Relaxed structures from a DFT study of an O vacancy holding one H in amorphous InGaZnO4

They can include metastable forms and reference structures, such as a clean host or a free molecule. Learned potentials proposed many of the starting structures, and made any amorphous part.

A periodic cell (Ga24HIn24O95Zn24, charge +1), relaxed in r2SCAN:
168
Lattice="12.747 0 0 0 12.747 0 0 0 12.747" pbc="T T T"
In 9.438 1.548 0.104
O 2.984 4.504 0.087
O 3.83 7.378 0.143
O 6.644 8.076 0.077
In 7.114 10.119 0.063
O 8.283 12.063 0.186
O 10.259 3.461 0.263
O 10.494 6.832 0.287
O 11.06 0.21 0.556
O 6.879 5.178 0.648
Ga 10.13 11.225 0.604
In 3.228 11.65 0.587
Zn 6.654 2.468 0.712
O 9.114 9.495 0.703
In 12.715 3.265 0.823
O 1.087 6.76 1.124
O 1.264 12.553 1.133
O 3.693 0.827 1.322
O 12.017 10.438 1.259
Zn 7.268 6.866 1.388
Zn 3.359 8.823 1.41
Zn 3.484 3.825 1.78
O 8.124 1.725 1.911
O 1.699 2.989 2.093
O 5.241 3.035 2.126
Zn 10.054 4.003 2.107
Ga 10.422 6.922 2.11
Zn 12.253 12.376 2.181
Ga 2.024 1.147 2.272
O 6.971 10.292 2.274
In 7.778 12.426 2.331
O 11.459 2.619 2.416
Zn 6.534 4.411 2.382
O 3.768 10.512 2.406
O 9.626 11.434 2.502
O 11.331 5.443 2.658
O 8.6 7.192 2.691
Zn 4.89 1.268 2.843
In 8.906 9.347 2.853
O 3.391 7.782 3.026
O 10.921 8.454 2.964
Ga 12.296 9.634 2.96
O 8.38 4.366 3.062
In 1.472 6.863 3.141
Ga 5.421 10.616 3.231
O 6.199 6.138 3.258
O 3.08 5.121 3.361
O 0.522 0.898 3.465
O 5.895 12.452 3.485
Ga 4.444 6.436 3.699
O 1.088 8.931 3.667
O 3.184 1.517 3.884
O 11.967 11.198 3.87
In 8.453 2.498 4.141
Ga 11.891 2.19 4.157
Zn 2.902 9.711 4.211
Ga 8.048 5.969 4.265
O 8.342 0.278 4.428
In 2.333 3.429 4.52
In 10.039 11.743 4.629
In 11.433 5.274 4.74
O 5.05 9.572 4.672
O 8.958 9.855 4.846
O 10.283 3.331 4.861
O 0.535 6.362 4.918
Zn 0.402 12.347 4.896
O 6.565 2.086 4.965
O 0.291 3.494 5.013
O 9.726 6.444 5.009
O 2.334 11.542 5.02
O 11.194 0.795 5.156
Ga 6.626 0.259 5.343
Ga 3.208 0.391 5.362
O 4.456 6.92 5.457
O 7.616 4.616 5.582
O 3.951 3.633 5.837
O 7.353 7.284 5.818
Ga 5.722 8.265 5.806
Zn 5.883 3.593 5.895
O 4.847 12.705 6.002
In 9.501 8.236 6.098
O 11.559 8.988 6.106
In 0.557 7.936 6.257
O 2.236 1.399 6.569
Zn 3.724 5.55 6.565
O 2.256 9.104 6.614
Zn 9.575 3.874 6.681
O 10.107 11.707 6.757
O 0.169 12.06 6.806
O 11.434 4.945 6.885
Zn 1.851 10.936 6.855
Ga 0.219 3.87 7.023
O 1.946 4.546 7.123
Ga 7.293 5.749 7.106
Zn 11.7 10.575 7.123
O 7.116 12.261 7.068
In 10.838 0.896 7.301
O 5.61 4.961 7.378
O 5.513 8.921 7.493
O 9.264 2.161 7.62
O 12.524 2.166 7.566
Ga 8.576 11.373 7.732
In 3.209 2.885 7.845
O 8.425 9.525 7.793
Ga 1.038 0.684 7.918
O 10.121 7.248 7.981
In 5.202 12.391 8.028
O 8.606 4.792 8.128
O 3.394 6.785 8.191
O 0.321 7.189 8.309
In 3.617 8.889 8.309
O 2.191 12.005 8.435
O 4.755 1.66 8.479
Ga 11.555 6.005 8.503
O 6.986 6.844 8.76
Zn 9.972 8.986 8.927
O 0.11 4.519 8.998
O 11.623 9.996 9.008
In 1.822 5.699 9.141
O 11.886 0.368 9.222
In 5.086 5.917 9.165
In 6.833 8.936 9.197
O 4.537 10.77 9.156
O 1.769 1.893 9.282
O 9.338 11.808 9.35
In 8.729 2.901 9.515
O 3.52 4.344 9.476
In 8.86 6.306 9.63
Zn 0.197 8.618 9.692
O 2.06 9.43 9.727
In 12.54 2.539 9.875
Ga 11.189 11.56 10.031
Ga 5.6 1.854 10.105
O 6.654 3.307 10.074
Ga 1.981 11.273 10.099
O 6.103 0.101 10.16
O 10.673 3.174 10.257
O 10.883 6.067 10.265
O 4.859 8.079 10.295
O 8.819 8.297 10.376
O 6.922 10.434 10.677
Ga 5.167 11.34 10.817
Zn 8.074 12.284 10.76
Zn 2.385 1.328 11.034
O 8.589 1.394 11.006
O 1.943 6.724 10.995
O 0.364 11.436 11.043
O 8.657 4.776 11.071
O 5.523 5.492 11.187
O 3.141 12.233 11.195
Zn 3.988 4.126 11.315
Zn 2.905 8.492 11.264
O 4.197 2.123 11.445
Ga 10.614 4.573 11.495
O 12.32 8.409 11.527
O 10.52 10.736 11.569
Ga 7.007 4.273 11.775
O 0.624 1.96 11.852
Ga 5.376 7.222 11.891
In 10.204 8.584 11.897
O 12.437 4.735 12.158
Zn 0.055 0.152 12.309
H 4.342 1.769 12.355
Zn 12.419 6.648 12.411
Zn 0.366 9.953 12.488
O 5.135 10.967 12.603
Ga 2.376 6.185 12.711
O 2.317 9.739 12.734

A periodic cell (Ga24HIn24O95Zn24, charge +1), relaxed in HSE06:
168
Lattice="12.747 0 0 0 12.747 0 0 0 12.747" pbc="T T T"
O 2.304 9.746 0.003
In 9.428 1.556 0.108
O 3.087 4.542 0.111
O 3.818 7.405 0.102
O 6.621 8.091 0.089
In 7.1 10.123 0.061
O 8.26 12.051 0.185
O 10.254 3.453 0.256
O 10.498 6.869 0.31
O 11.035 0.218 0.55
O 6.89 5.185 0.644
Ga 10.114 11.234 0.595
In 3.219 11.64 0.58
Zn 6.616 2.442 0.702
O 9.1 9.506 0.699
In 12.691 3.238 0.791
O 1.1 6.715 1.141
O 1.25 12.552 1.117
O 11.994 10.451 1.246
O 3.676 0.776 1.37
Zn 7.288 6.868 1.368
Zn 3.356 8.81 1.414
Zn 3.449 3.804 1.82
O 8.121 1.704 1.902
O 1.673 2.953 1.967
O 5.239 3.019 2.133
Zn 10.057 4.013 2.101
Ga 10.41 6.938 2.129
Zn 12.243 12.379 2.168
Ga 2.004 1.153 2.26
O 6.974 10.304 2.276
In 7.779 12.419 2.331
O 11.456 2.624 2.407
Zn 6.532 4.408 2.365
O 3.791 10.496 2.399
O 9.62 11.437 2.497
O 11.303 5.457 2.676
O 8.588 7.209 2.695
In 8.908 9.359 2.846
Zn 4.863 1.266 2.863
Ga 12.292 9.646 2.934
O 3.401 7.707 2.988
O 10.916 8.474 2.96
O 8.374 4.35 3.073
In 1.474 6.872 3.149
Ga 5.433 10.618 3.24
O 6.197 6.1 3.295
O 3.072 5.063 3.437
O 0.516 0.897 3.452
O 5.902 12.455 3.494
O 1.124 8.961 3.551
Ga 4.439 6.392 3.721
O 3.158 1.569 3.906
O 11.963 11.197 3.861
Ga 11.9 2.198 4.142
In 8.475 2.477 4.112
Zn 2.884 9.77 4.152
Ga 8.037 5.96 4.271
O 8.349 0.27 4.413
In 10.043 11.744 4.62
In 2.363 3.443 4.682
In 11.422 5.278 4.743
O 5.047 9.568 4.668
O 8.985 9.852 4.835
O 10.28 3.329 4.853
O 0.502 6.414 4.906
Zn 0.396 12.351 4.882
O 6.628 2.095 5.005
O 0.295 3.493 5.006
O 9.72 6.454 4.997
O 2.347 11.563 5.019
O 11.189 0.803 5.139
Ga 6.64 0.268 5.343
Ga 3.216 0.414 5.363
O 4.447 6.918 5.463
O 7.648 4.637 5.623
O 7.349 7.298 5.828
Ga 5.71 8.262 5.807
O 4.018 3.607 5.928
Zn 5.945 3.59 5.956
O 4.854 12.734 6.005
In 9.518 8.237 6.082
O 11.572 8.983 6.124
In 0.544 7.915 6.313
O 2.242 1.411 6.572
Zn 3.773 5.545 6.604
Zn 9.537 3.882 6.668
O 2.215 9.097 6.668
O 10.101 11.726 6.746
Zn 1.853 10.942 6.844
O 0.172 12.059 6.785
O 11.438 4.947 6.876
Ga 0.21 3.864 7.023
O 1.95 4.502 7.062
Ga 7.319 5.788 7.129
Zn 11.689 10.588 7.122
O 7.115 12.255 7.06
In 10.832 0.91 7.276
O 5.643 5.007 7.411
O 5.494 8.9 7.502
O 9.274 2.171 7.628
O 12.519 2.158 7.554
Ga 8.579 11.375 7.724
O 8.423 9.532 7.789
Ga 1.029 0.679 7.904
In 3.213 2.874 7.883
O 10.122 7.247 7.967
In 5.216 12.402 8.021
O 8.618 4.81 8.15
O 3.378 6.778 8.209
O 0.315 7.171 8.33
In 3.608 8.883 8.32
O 2.162 12.001 8.436
O 4.758 1.648 8.501
Ga 11.545 5.994 8.495
O 7.01 6.866 8.784
Zn 9.966 8.976 8.918
O 0.131 4.503 8.976
O 11.616 9.994 9.002
O 4.532 10.794 9.136
O 11.871 0.361 9.193
In 1.821 5.689 9.158
In 5.094 5.958 9.175
In 6.841 8.939 9.179
O 1.76 1.888 9.268
O 9.329 11.797 9.344
In 8.742 2.901 9.518
O 3.518 4.356 9.474
In 8.871 6.309 9.649
Zn 0.19 8.623 9.703
O 2.065 9.43 9.741
In 12.531 2.518 9.848
Ga 11.178 11.557 10.016
Ga 5.622 1.845 10.112
O 6.68 3.289 10.07
Ga 1.969 11.274 10.098
O 6.115 0.094 10.166
O 10.684 3.173 10.238
O 10.886 6.044 10.247
O 4.863 8.065 10.276
O 8.853 8.29 10.388
O 6.908 10.406 10.669
Ga 5.176 11.33 10.799
Zn 8.082 12.29 10.762
Zn 2.373 1.325 11.023
O 8.622 1.394 11.005
O 1.927 6.7 11.007
O 0.35 11.438 11.029
O 8.67 4.777 11.076
O 5.551 5.505 11.173
O 3.117 12.232 11.199
Zn 4.025 4.133 11.31
Zn 2.875 8.482 11.279
O 4.193 2.123 11.424
Ga 10.622 4.557 11.481
O 12.314 8.41 11.536
O 10.513 10.746 11.564
O 0.593 1.947 11.812
Ga 7.024 4.268 11.777
Ga 5.377 7.231 11.882
In 10.21 8.603 11.912
O 12.418 4.734 12.169
Zn 0.036 0.146 12.305
H 4.353 1.791 12.329
Zn 12.412 6.647 12.443
Zn 0.356 9.966 12.484
O 5.125 10.971 12.583
Ga 2.39 6.175 12.718
